Relaxed structures: R3m NiS(11-20) on Fm-3m BaF2(111)

5 cells of NiS(11-20) on 5 of BaF2(111), with [1-105] along [1-21]; the film is strained by +1.3% and −5.0% in the plane and +1.6% along its normal. The learned potential PET-MAD placed the film on the substrate, for up to three pairs of terminations. DFT then relaxed up to 6 Å on each side of the interface, with the rest of the substrate held and the rest of the film rigid, and the same atoms of each slab alone.

The interface (30 Ba, 60 F, 45 Ni and 45 S atoms), relaxed in r2SCAN+rVV10:
180
Lattice="0 7.5386 0 -10.881 -3.7693 0 0 0 50.4" pbc="T T F"
F -8.704 -0.002 7.458
F -4.352 -0.002 7.458
F -6.528 3.768 7.458
F -2.176 3.768 7.458
F 0 7.537 7.458
Ba -8.708 -2.518 8.284
Ba -6.532 1.251 8.284
Ba -2.179 1.251 8.284
Ba -4.355 5.02 8.284
Ba -0.003 5.02 8.284
F -6.529 -1.26 9.191
F -8.706 2.509 9.191
F -4.353 2.509 9.191
F -0.001 2.509 9.191
F -2.177 6.278 9.191
F -8.704 -2.511 10.928
F -6.528 1.258 10.928
F -2.175 1.258 10.928
F -4.352 5.028 10.928
F 0.001 5.027 10.928
Ba -6.533 -1.257 11.837
Ba -8.709 2.512 11.837
Ba -4.357 2.512 11.837
Ba -0.004 2.512 11.837
Ba -2.181 6.282 11.837
F -8.705 0 12.739
F -4.352 0 12.739
F 0 0 12.739
F -6.529 3.769 12.739
F -2.176 3.769 12.739
F -6.529 -1.256 14.515
F -8.705 2.513 14.515
F -4.352 2.513 14.515
F 0 2.513 14.515
F -2.176 6.282 14.515
Ba -8.705 0 15.404
Ba -4.352 0 15.404
Ba 0 0 15.404
Ba -6.529 3.769 15.404
Ba -2.176 3.769 15.404
F -8.705 -2.513 16.292
F -6.529 1.256 16.292
F -2.176 1.256 16.292
F -4.352 5.026 16.292
F 0 5.026 16.292
F -8.705 0 18.069
F -4.352 0 18.069
F 0 0 18.069
F -6.529 3.769 18.069
F -2.176 3.769 18.069
Ba -8.705 -2.513 18.957
Ba -6.529 1.256 18.957
Ba -2.176 1.256 18.957
Ba -4.352 5.026 18.957
Ba 0 5.026 18.957
F -6.529 -1.256 19.846
F -8.705 2.513 19.846
F -4.352 2.513 19.846
F 0 2.513 19.846
F -2.176 6.282 19.846
F -8.705 -2.513 21.623
F -6.529 1.256 21.623
F -2.176 1.256 21.623
F -4.352 5.026 21.623
F 0 5.026 21.623
Ba -6.526 -1.262 22.52
Ba -8.696 2.514 22.523
Ba -4.352 2.514 22.529
Ba -0.002 2.517 22.529
Ba -2.177 6.279 22.528
F -8.691 -0.004 23.432
F -4.357 0.007 23.428
F -10.88 3.764 23.422
F -6.516 3.774 23.446
F -2.185 3.766 23.447
F -8.653 2.524 25.149
F -6.489 -1.27 25.169
F -4.355 2.527 25.188
F -0.006 2.51 25.156
F -2.223 6.26 25.167
Ba -10.854 3.767 26.047
Ba -8.674 0 26.063
Ba -4.362 -0.001 26.074
Ba -6.524 3.774 26.11
Ba -2.178 3.766 26.1
F -10.847 1.26 26.664
F -8.723 -2.491 26.82
F -2.148 1.203 26.824
F -6.539 1.28 26.922
F -4.333 5.014 27.103
S -6.842 -2.344 29.41
S -4.644 -0.087 29.419
S -9.008 2.863 29.35
S -0.319 4.406 29.424
S -2.49 2.201 29.459
Ni -6.954 3.09 30.028
Ni -4.748 5.335 29.983
Ni -2.589 0.095 30.071
Ni -9.13 0.806 30.054
Ni -0.414 2.323 30.062
S -9.391 -1.109 30.994
S -0.678 0.407 30.999
S -7.216 1.158 30.961
S -5.047 3.437 30.968
S -2.86 5.686 30.957
Ni -5.754 -0.337 31.325
Ni -10.074 2.715 31.334
Ni -7.914 -2.574 31.354
Ni -3.571 1.971 31.373
Ni -1.406 4.196 31.356
Ni -4.265 5.911 32.639
Ni -10.798 -0.868 32.671
Ni -2.1 0.637 32.67
Ni -8.613 1.393 32.652
Ni -6.439 3.657 32.659
S -6.49 -1.703 32.885
S -4.33 0.559 32.883
S -10.847 1.322 32.872
S -2.144 2.82 32.906
S -8.664 3.576 32.886
S -9.708 -1.324 34.501
S -1.004 0.181 34.501
S -7.532 0.937 34.495
S -5.355 3.198 34.5
S -3.181 5.459 34.49
Ni -7.473 -1.279 34.842
Ni -5.297 0.983 34.842
Ni -3.12 3.244 34.842
Ni -9.649 3.998 34.842
Ni -0.944 5.506 34.842
S -5.688 -0.945 36.116
Ni -2.396 -0.556 36.114
Ni -8.924 0.198 36.114
S -3.512 1.316 36.116
Ni -0.219 1.705 36.114
S -10.04 2.07 36.116
Ni -6.748 2.459 36.114
S -1.335 3.578 36.116
S -7.864 4.332 36.116
Ni -4.572 4.721 36.114
Ni -7.474 -1.281 37.389
Ni -5.297 0.981 37.389
Ni -3.121 3.243 37.389
Ni -9.65 3.996 37.389
Ni -0.945 5.504 37.389
S -9.712 -1.339 37.736
S -1.007 0.169 37.736
S -7.536 0.923 37.736
S -5.36 3.184 37.736
S -3.184 5.446 37.736
S -6.526 -1.722 39.352
S -4.35 0.54 39.352
S -10.878 1.294 39.352
S -2.173 2.801 39.352
S -8.702 3.555 39.352
Ni -10.79 -0.852 39.541
Ni -2.085 0.655 39.541
Ni -8.614 1.409 39.541
Ni -6.437 3.671 39.541
Ni -4.261 5.932 39.541
Ni -7.946 -2.62 40.904
Ni -5.77 -0.358 40.904
Ni -3.593 1.903 40.904
Ni -10.122 2.657 40.904
Ni -1.417 4.165 40.904
S -9.525 -1.273 41.278
S -0.82 0.235 41.278
S -7.349 0.989 41.278
S -5.173 3.251 41.278
S -2.997 5.512 41.278
Ni -2.742 -0.105 42.16
Ni -9.271 0.649 42.16
Ni -0.566 2.157 42.16
Ni -7.095 2.911 42.16
Ni -4.918 5.173 42.16
S -4.776 -0.32 42.893
S -2.599 1.942 42.893
S -9.128 2.696 42.893
S -0.423 4.203 42.893
S -6.952 4.957 42.893

The strained slab of R3m NiS(11-20) alone (45 Ni and 45 S atoms), relaxed in r2SCAN+rVV10:
90
Lattice="0 7.5386 0 -10.881 -3.7693 0 0 0 26.88" pbc="T T F"
S -4.637 -0.14 6.678
S -2.46 2.122 6.678
S -8.989 2.876 6.678
S -0.284 4.383 6.678
S -6.813 5.137 6.678
Ni -2.592 0.059 7.37
Ni -9.121 0.813 7.37
Ni -0.416 2.321 7.37
Ni -6.945 3.075 7.37
Ni -4.769 5.336 7.37
S -9.373 -1.112 8.281
S -0.668 0.396 8.281
S -7.197 1.15 8.281
S -5.021 3.411 8.281
S -2.845 5.673 8.281
Ni -7.834 -2.511 8.655
Ni -5.658 -0.249 8.655
Ni -3.482 2.012 8.655
Ni -10.01 2.766 8.655
Ni -1.306 4.274 8.655
Ni -10.706 -0.776 9.994
Ni -2.001 0.732 9.994
Ni -8.53 1.486 9.994
Ni -6.354 3.747 9.994
Ni -4.178 6.009 9.994
S -6.416 -1.619 10.201
S -4.239 0.643 10.201
S -10.768 1.397 10.201
S -2.063 2.904 10.201
S -8.592 3.658 10.201
S -9.609 -1.228 11.822
S -0.904 0.28 11.822
S -7.433 1.034 11.822
S -5.256 3.296 11.822
S -3.08 5.557 11.822
Ni -7.373 -1.179 12.165
Ni -5.197 1.083 12.165
Ni -3.021 3.344 12.165
Ni -9.549 4.098 12.165
Ni -0.844 5.606 12.165
S -5.588 -0.845 13.439
Ni -2.296 -0.456 13.437
Ni -8.824 0.298 13.437
S -3.412 1.417 13.439
Ni -0.119 1.806 13.437
S -9.94 2.171 13.439
Ni -6.648 2.56 13.437
S -1.235 3.678 13.439
S -7.764 4.432 13.439
Ni -4.472 4.821 13.437
Ni -7.374 -1.18 14.713
Ni -5.197 1.081 14.713
Ni -3.021 3.343 14.713
Ni -9.55 4.097 14.713
Ni -0.845 5.605 14.713
S -9.612 -1.238 15.059
S -0.907 0.269 15.059
S -7.436 1.023 15.059
S -5.26 3.285 15.059
S -3.084 5.546 15.059
S -6.426 -1.621 16.675
S -4.25 0.64 16.675
S -10.778 1.394 16.675
S -2.073 2.902 16.675
S -8.602 3.656 16.675
Ni -10.69 -0.752 16.864
Ni -1.985 0.756 16.864
Ni -8.514 1.51 16.864
Ni -6.337 3.771 16.864
Ni -4.161 6.033 16.864
Ni -7.846 -2.519 18.227
Ni -5.67 -0.258 18.227
Ni -3.493 2.004 18.227
Ni -10.022 2.758 18.227
Ni -1.317 4.265 18.227
S -9.425 -1.172 18.601
S -0.72 0.336 18.601
S -7.249 1.089 18.601
S -5.073 3.351 18.601
S -2.897 5.613 18.601
Ni -2.642 -0.004 19.483
Ni -9.171 0.75 19.483
Ni -0.466 2.258 19.483
Ni -6.995 3.011 19.483
Ni -4.819 5.273 19.483
S -4.676 -0.22 20.216
S -2.499 2.042 20.216
S -9.028 2.796 20.216
S -0.323 4.304 20.216
S -6.852 5.058 20.216

The interface (30 Ba, 60 F, 45 Ni and 45 S atoms), relaxed in r2SCAN+rVV10:
180
Lattice="0 7.5386 0 -10.881 -3.7693 0 0 0 48" pbc="T T F"
F -8.704 -0.002 6.617
F -4.352 -0.002 6.617
F -6.528 3.768 6.617
F -2.176 3.768 6.617
F 0 7.537 6.617
Ba -8.708 -2.518 7.442
Ba -6.532 1.251 7.442
Ba -2.179 1.251 7.442
Ba -4.355 5.02 7.442
Ba -0.003 5.02 7.442
F -6.529 -1.26 8.349
F -8.706 2.509 8.349
F -4.353 2.509 8.349
F -0.001 2.509 8.349
F -2.177 6.278 8.349
F -8.704 -2.511 10.086
F -6.528 1.258 10.086
F -2.175 1.258 10.086
F -4.352 5.028 10.086
F 0.001 5.027 10.086
Ba -6.533 -1.257 10.995
Ba -8.709 2.512 10.995
Ba -4.357 2.512 10.995
Ba -0.004 2.512 10.995
Ba -2.181 6.282 10.995
F -8.705 0 11.897
F -4.352 0 11.897
F 0 0 11.897
F -6.529 3.769 11.897
F -2.176 3.769 11.897
F -6.529 -1.256 13.674
F -8.705 2.513 13.674
F -4.352 2.513 13.674
F 0 2.513 13.674
F -2.176 6.282 13.674
Ba -8.705 0 14.562
Ba -4.352 0 14.562
Ba 0 0 14.562
Ba -6.529 3.769 14.562
Ba -2.176 3.769 14.562
F -8.705 -2.513 15.45
F -6.529 1.256 15.45
F -2.176 1.256 15.45
F -4.352 5.026 15.45
F 0 5.026 15.45
F -8.705 0 17.227
F -4.352 0 17.227
F 0 0 17.227
F -6.529 3.769 17.227
F -2.176 3.769 17.227
Ba -8.705 -2.513 18.116
Ba -6.529 1.256 18.116
Ba -2.176 1.256 18.116
Ba -4.352 5.026 18.116
Ba 0 5.026 18.116
F -6.529 -1.256 19.004
F -8.705 2.513 19.004
F -4.352 2.513 19.004
F 0 2.513 19.004
F -2.176 6.282 19.004
F -8.705 -2.513 20.781
F -6.529 1.256 20.781
F -2.176 1.256 20.781
F -4.352 5.026 20.781
F 0 5.026 20.781
Ba -0.007 2.517 21.64
Ba -6.534 -1.278 21.674
Ba -8.719 2.522 21.74
Ba -4.337 2.514 21.683
Ba -2.169 6.296 21.668
F -4.376 0.015 22.547
F -8.694 -0.001 22.586
F -6.496 3.694 22.638
F -2.188 3.824 22.559
F -0.003 7.522 22.562
F -0.224 2.395 24.179
F -6.451 -1.365 24.295
F -2.271 6.444 24.321
F -4.12 2.537 24.399
F -10.505 1.44 24.742
F -8.677 4.51 24.682
Ba -8.784 -0.391 25.165
Ba -4.486 0.032 25.17
F -6.877 1.325 25.164
Ba -2.022 3.959 25.194
Ba -0.169 0.098 25.254
Ba -6.293 3.778 25.291
F -4.222 5.12 25.996
F -2.365 0.914 26.651
F -0.075 2.817 26.816
S -6.638 -1.05 27.909
S -8.912 4.224 27.982
S -0.184 5.672 28.023
S -5.167 1.325 28.187
S -2.828 3.464 28.434
Ni -1.951 1.429 28.467
Ni -10.693 -0.191 28.583
Ni -4.629 -0.682 28.767
Ni -9.037 2.217 28.829
Ni -6.983 4.612 28.906
Ni -6.983 0.676 29.272
Ni -1.819 5.175 29.411
Ni -4.666 2.981 29.509
Ni -0.351 7.31 29.548
Ni -9.246 -1.851 29.654
S -2.705 -0.344 29.726
S -0.549 1.896 29.93
S -5.109 5.032 29.89
S -9.146 0.31 29.986
S -7.09 2.703 30.012
S -8.114 -2.155 31.529
S -5.899 0.162 31.486
S -3.697 2.418 31.474
S -10.24 3.129 31.511
S -1.476 4.674 31.491
Ni -3.647 0.179 31.789
Ni -10.164 0.896 31.905
Ni -1.485 2.438 31.871
Ni -8.034 3.166 31.936
Ni -5.88 5.467 31.895
S -10.588 -1.02 33.15
S -1.892 0.488 33.104
Ni -5.081 1.667 33.104
S -6.218 3.524 33.142
Ni -2.92 3.94 33.104
S -4.055 5.786 33.081
Ni -0.758 6.173 33.127
Ni -9.483 -2.874 33.161
Ni -7.278 -0.589 33.15
S -8.398 1.251 33.167
Ni -3.659 0.176 34.407
Ni -10.188 0.93 34.407
Ni -1.483 2.438 34.407
Ni -8.012 3.192 34.407
Ni -5.836 5.453 34.407
S -8.074 -2.143 34.754
S -5.898 0.118 34.754
S -3.722 2.38 34.754
S -10.25 3.134 34.754
S -1.546 4.641 34.754
S -2.634 -0.258 36.325
S -9.163 0.496 36.325
S -0.458 2.003 36.325
S -6.986 2.757 36.325
S -4.81 5.019 36.325
Ni -9.115 -1.718 36.701
Ni -6.938 0.544 36.701
Ni -4.762 2.806 36.701
Ni -2.586 5.067 36.701
Ni -0.41 7.329 36.701
S -7.347 -1.377 37.94
S -5.171 0.885 37.94
S -2.995 3.147 37.94
S -9.524 3.901 37.94
S -0.819 5.408 37.94
Ni -3.982 -0.931 37.95
Ni -10.511 -0.177 37.95
Ni -1.806 1.331 37.95
Ni -8.335 2.085 37.95
Ni -6.158 4.346 37.95
Ni -9.091 -1.627 39.319
Ni -0.386 -0.119 39.319
Ni -6.915 0.634 39.319
Ni -4.739 2.896 39.319
Ni -2.563 5.158 39.319
S -2.578 -0.091 39.56
S -9.106 0.663 39.56
S -0.402 2.171 39.56
S -6.93 2.925 39.56
S -4.754 5.186 39.56
Ni -6.534 -1.972 40.735
Ni -4.358 0.29 40.735
Ni -2.182 2.551 40.735
Ni -8.711 3.305 40.735
Ni -0.006 4.813 40.735
S -8.508 -2.234 41.386
S -6.332 0.027 41.386
S -4.156 2.289 41.386
S -10.684 3.043 41.386
S -1.979 4.55 41.386

The strained slab of R3m NiS(11-20) alone (45 Ni and 45 S atoms), relaxed in r2SCAN+rVV10:
90
Lattice="0 7.5386 0 -10.881 -3.7693 0 0 0 26.88" pbc="T T F"
S -0.027 5.61 6.74
S -6.851 -0.982 6.756
S -4.364 1.323 6.751
S -9.115 4.235 6.781
S -2.652 3.728 7.149
Ni -8.831 2.166 7.51
Ni -2.349 1.578 7.573
Ni -0.24 3.595 7.628
Ni -7.107 4.556 7.609
Ni -4.873 -0.589 7.662
Ni -4.527 3.015 8.174
Ni -10.781 3.544 8.173
Ni -1.697 5.419 8.222
Ni -9.161 -1.698 8.345
Ni -7.13 0.463 8.379
S -2.908 -0.367 8.517
S -5.238 5.004 8.6
S -9.284 0.377 8.736
S -0.547 1.774 8.741
S -6.963 2.612 8.702
S -3.709 2.447 10.228
S -8.133 -2.131 10.294
S -5.95 0.132 10.258
S -10.189 3.116 10.261
S -1.474 4.728 10.277
Ni -3.693 0.166 10.567
Ni -1.494 2.426 10.636
Ni -8.002 3.163 10.639
Ni -10.184 0.898 10.684
Ni -5.92 5.436 10.654
S -4.085 5.77 11.83
Ni -9.488 -2.892 11.892
S -10.598 -1.024 11.918
Ni -7.308 -0.604 11.916
S -1.923 0.479 11.851
S -8.402 1.25 11.928
Ni -5.103 1.666 11.861
S -6.233 3.513 11.897
Ni -2.93 3.94 11.854
Ni -0.761 6.196 11.894
Ni -3.677 0.168 13.163
Ni -10.206 0.922 13.163
Ni -1.501 2.43 13.163
Ni -8.03 3.183 13.163
Ni -5.853 5.445 13.163
S -8.092 -2.152 13.509
S -5.916 0.11 13.509
S -3.74 2.371 13.509
S -10.268 3.125 13.509
S -1.563 4.633 13.509
S -2.652 -0.267 15.081
S -9.181 0.487 15.081
S -0.476 1.995 15.081
S -7.004 2.749 15.081
S -4.828 5.01 15.081
Ni -9.133 -1.726 15.457
Ni -6.956 0.536 15.457
Ni -4.78 2.797 15.457
Ni -2.604 5.059 15.457
Ni -0.428 7.32 15.457
S -7.365 -1.385 16.696
Ni -4 -0.939 16.706
Ni -10.529 -0.185 16.706
S -5.189 0.877 16.696
Ni -1.824 1.322 16.706
Ni -8.352 2.076 16.706
S -3.013 3.138 16.696
S -9.541 3.892 16.696
Ni -6.176 4.338 16.706
S -0.837 5.4 16.696
Ni -9.109 -1.635 18.075
Ni -0.404 -0.128 18.075
Ni -6.933 0.626 18.075
Ni -4.757 2.888 18.075
Ni -2.58 5.149 18.075
S -2.596 -0.099 18.316
S -9.124 0.655 18.316
S -0.419 2.162 18.316
S -6.948 2.916 18.316
S -4.772 5.178 18.316
Ni -6.552 -1.98 19.491
Ni -4.376 0.281 19.491
Ni -2.2 2.543 19.491
Ni -8.729 3.297 19.491
Ni -0.024 4.804 19.491
S -8.526 -2.243 20.142
S -6.35 0.019 20.142
S -4.173 2.28 20.142
S -10.702 3.034 20.142
S -1.997 4.542 20.142

The interface (30 Ba, 60 F, 45 Ni and 45 S atoms), relaxed in r2SCAN+rVV10:
180
Lattice="0 7.5386 0 -10.881 -3.7693 0 0 0 48" pbc="T T F"
F -8.704 -0.002 6.53
F -4.352 -0.002 6.53
F -6.528 3.768 6.53
F -2.176 3.768 6.53
F 0 7.537 6.53
Ba -8.708 -2.518 7.355
Ba -6.532 1.251 7.355
Ba -2.179 1.251 7.355
Ba -4.355 5.02 7.355
Ba -0.003 5.02 7.355
F -6.529 -1.26 8.263
F -8.706 2.509 8.263
F -4.353 2.509 8.263
F -0.001 2.509 8.263
F -2.177 6.278 8.263
F -8.704 -2.511 10
F -6.528 1.258 10
F -2.175 1.258 10
F -4.352 5.028 10
F 0.001 5.027 10
Ba -6.533 -1.257 10.909
Ba -8.709 2.512 10.909
Ba -4.357 2.512 10.909
Ba -0.004 2.512 10.909
Ba -2.181 6.282 10.909
F -8.705 0 11.81
F -4.352 0 11.81
F 0 0 11.81
F -6.529 3.769 11.81
F -2.176 3.769 11.81
F -6.529 -1.256 13.587
F -8.705 2.513 13.587
F -4.352 2.513 13.587
F 0 2.513 13.587
F -2.176 6.282 13.587
Ba -8.705 0 14.476
Ba -4.352 0 14.476
Ba 0 0 14.476
Ba -6.529 3.769 14.476
Ba -2.176 3.769 14.476
F -8.705 -2.513 15.364
F -6.529 1.256 15.364
F -2.176 1.256 15.364
F -4.352 5.026 15.364
F 0 5.026 15.364
F -8.705 0 17.141
F -4.352 0 17.141
F 0 0 17.141
F -6.529 3.769 17.141
F -2.176 3.769 17.141
Ba -8.705 -2.513 18.029
Ba -6.529 1.256 18.029
Ba -2.176 1.256 18.029
Ba -4.352 5.026 18.029
Ba 0 5.026 18.029
F -6.529 -1.256 18.918
F -8.705 2.513 18.918
F -4.352 2.513 18.918
F 0 2.513 18.918
F -2.176 6.282 18.918
F -8.705 -2.513 20.695
F -6.529 1.256 20.695
F -2.176 1.256 20.695
F -4.352 5.026 20.695
F 0 5.026 20.695
Ba -10.864 -1.262 21.59
Ba -6.539 -1.243 21.6
Ba -8.697 2.505 21.59
Ba -4.353 2.514 21.584
Ba -2.179 6.276 21.574
F -8.705 0.021 22.544
F -4.37 -0.011 22.497
F -2.157 3.735 22.469
F -10.856 3.755 22.456
F -6.541 3.803 22.504
F -4.435 2.47 24.203
F -2.136 6.258 24.166
F -10.723 -1.319 24.255
F -6.632 -1.183 24.302
F -8.627 2.491 24.28
Ba -4.311 0.004 25.122
Ba -2.15 3.72 25.089
Ba -6.482 3.843 25.129
Ba -0.02 7.457 25.089
Ba -8.744 0.033 25.226
F -4.292 5.041 25.485
F -2.151 1.206 25.615
F -0.039 4.972 25.845
F -6.425 1.423 26.164
F -8.701 -2.758 26.389
Ni -6.787 1.348 28.138
S -7.147 -0.734 28.208
Ni -8.893 3.884 28.181
S -0.221 0.34 28.314
S -2.713 2.622 28.289
S -4.946 4.896 28.301
S -8.83 1.818 28.369
Ni -0.601 2.407 28.821
Ni -5.209 -0.595 29.02
Ni -3.042 4.603 29.277
S -0.903 4.434 29.58
S -3.149 -0.69 29.773
S -5.472 1.65 29.829
S -7.704 4.113 29.973
S -9.767 -1.121 30.069
Ni -7.625 -1.158 30.338
Ni -1.108 -0.089 30.269
Ni -9.722 1.183 30.282
Ni -3.323 2.001 30.306
Ni -5.55 4.308 30.322
S -10.28 3.131 31.44
Ni -4.665 0.358 31.543
Ni -6.853 2.646 31.531
S -3.719 3.919 31.5
Ni -9.086 -2.606 31.61
S -8.035 0.884 31.609
S -1.553 1.667 31.61
Ni -0.333 3.475 31.574
Ni -2.634 5.79 31.641
S -5.884 -1.389 31.665
Ni -1.09 -0.313 32.803
Ni -9.832 1.241 32.832
Ni -3.322 1.983 32.822
Ni -5.482 4.218 32.822
Ni -7.678 -1.04 32.853
S -1.219 5.02 33.121
S -9.914 -0.997 33.209
S -3.341 -0.209 33.191
S -5.533 2.03 33.178
S -7.728 4.272 33.197
S -6.643 -0.606 34.745
S -0.114 0.148 34.745
S -8.819 1.656 34.745
S -2.29 2.41 34.745
S -4.466 4.671 34.745
Ni -4.403 -0.665 35.093
Ni -6.579 1.597 35.093
Ni -0.051 2.35 35.093
Ni -8.755 3.858 35.093
Ni -2.227 4.612 35.093
S -9.146 -1.753 36.367
Ni -8.03 0.12 36.365
Ni -1.502 0.874 36.365
S -4.794 1.263 36.367
Ni -10.207 2.381 36.365
Ni -3.678 3.135 36.365
S -6.97 3.524 36.367
S -0.442 4.278 36.367
Ni -5.854 5.397 36.365
S -2.618 6.54 36.367
Ni -4.412 -0.653 37.617
Ni -6.588 1.609 37.617
Ni -0.06 2.363 37.617
Ni -8.765 3.871 37.617
Ni -2.236 4.624 37.617
S -6.618 -0.674 37.97
S -0.089 0.08 37.97
S -8.794 1.587 37.97
S -2.265 2.341 37.97
S -4.441 4.603 37.97
S -10.224 -0.815 39.617
S -3.696 -0.062 39.617
S -5.872 2.2 39.617
S -8.048 4.462 39.617
S -1.519 5.215 39.617
Ni -7.033 -1.285 40.026
Ni -9.209 0.976 40.026
Ni -2.681 1.73 40.026
Ni -4.857 3.992 40.026
Ni -0.504 7.007 40.026
Ni -9.83 -2.64 40.683
Ni -5.478 0.376 40.683
Ni -7.654 2.637 40.683
Ni -1.125 3.391 40.683
Ni -3.301 5.653 40.683
S -5.394 -1.759 41.454
S -7.57 0.503 41.454
S -1.042 1.257 41.454
S -9.746 2.765 41.454
S -3.218 3.518 41.454

The strained slab of R3m NiS(11-20) alone (45 Ni and 45 S atoms), relaxed in r2SCAN+rVV10:
90
Lattice="0 7.5386 0 -10.881 -3.7693 0 0 0 26.88" pbc="T T F"
S -6.902 -0.729 6.796
S -0.371 0.027 6.795
S -9.08 1.531 6.8
S -2.548 2.287 6.803
S -4.724 4.55 6.795
Ni -4.883 -0.94 7.504
Ni -7.05 1.328 7.484
Ni -0.521 2.081 7.488
Ni -9.236 3.58 7.499
Ni -2.704 4.34 7.496
S -9.411 -1.95 8.26
S -5.059 1.072 8.258
S -7.239 3.329 8.255
S -0.71 4.082 8.258
S -2.883 6.348 8.257
Ni -7.597 -1.017 8.879
Ni -1.081 -0.234 8.875
Ni -9.788 1.266 8.876
Ni -3.243 1.993 8.881
Ni -5.447 4.308 8.87
S -3.717 3.874 10.145
S -5.887 -1.402 10.188
S -8.065 0.857 10.158
S -1.533 1.613 10.186
S -10.242 3.12 10.168
Ni -9.081 -2.621 10.29
Ni -4.723 0.392 10.288
Ni -6.889 2.643 10.279
Ni -0.362 3.402 10.284
Ni -2.55 5.667 10.285
Ni -7.647 -1.055 11.442
Ni -1.115 -0.303 11.44
Ni -9.817 1.208 11.438
Ni -3.294 1.962 11.441
Ni -5.464 4.221 11.437
S -9.888 -0.982 11.826
S -3.361 -0.231 11.823
S -5.536 2.034 11.825
S -7.713 4.293 11.821
S -1.186 5.047 11.821
S -6.626 -0.628 13.377
S -0.098 0.126 13.377
S -8.802 1.634 13.377
S -2.274 2.388 13.377
S -4.45 4.649 13.377
Ni -4.386 -0.687 13.724
Ni -6.563 1.575 13.724
Ni -0.034 2.329 13.724
Ni -8.739 3.836 13.724
Ni -2.21 4.59 13.724
S -9.13 -1.774 14.998
Ni -8.014 0.098 14.996
Ni -1.485 0.852 14.996
S -4.777 1.241 14.998
Ni -10.19 2.36 14.996
Ni -3.661 3.113 14.996
S -6.954 3.503 14.998
S -0.425 4.256 14.998
Ni -5.838 5.375 14.996
S -2.601 6.518 14.998
Ni -4.396 -0.674 16.248
Ni -6.572 1.587 16.248
Ni -0.043 2.341 16.248
Ni -8.748 3.849 16.248
Ni -2.22 4.603 16.248
S -6.601 -0.696 16.602
S -0.073 0.058 16.602
S -8.777 1.566 16.602
S -2.249 2.319 16.602
S -4.425 4.581 16.602
S -10.208 -0.837 18.248
S -3.679 -0.083 18.248
S -5.855 2.178 18.248
S -8.031 4.44 18.248
S -1.503 5.194 18.248
Ni -7.016 -1.307 18.657
Ni -9.193 0.955 18.657
Ni -2.664 1.709 18.657
Ni -4.84 3.97 18.657
Ni -0.488 6.986 18.657
Ni -9.813 -2.661 19.315
Ni -5.461 0.354 19.315
Ni -7.637 2.616 19.315
Ni -1.109 3.369 19.315
Ni -3.285 5.631 19.315
S -5.377 -1.78 20.085
S -7.554 0.481 20.085
S -1.025 1.235 20.085
S -9.73 2.743 20.085
S -3.201 3.497 20.085
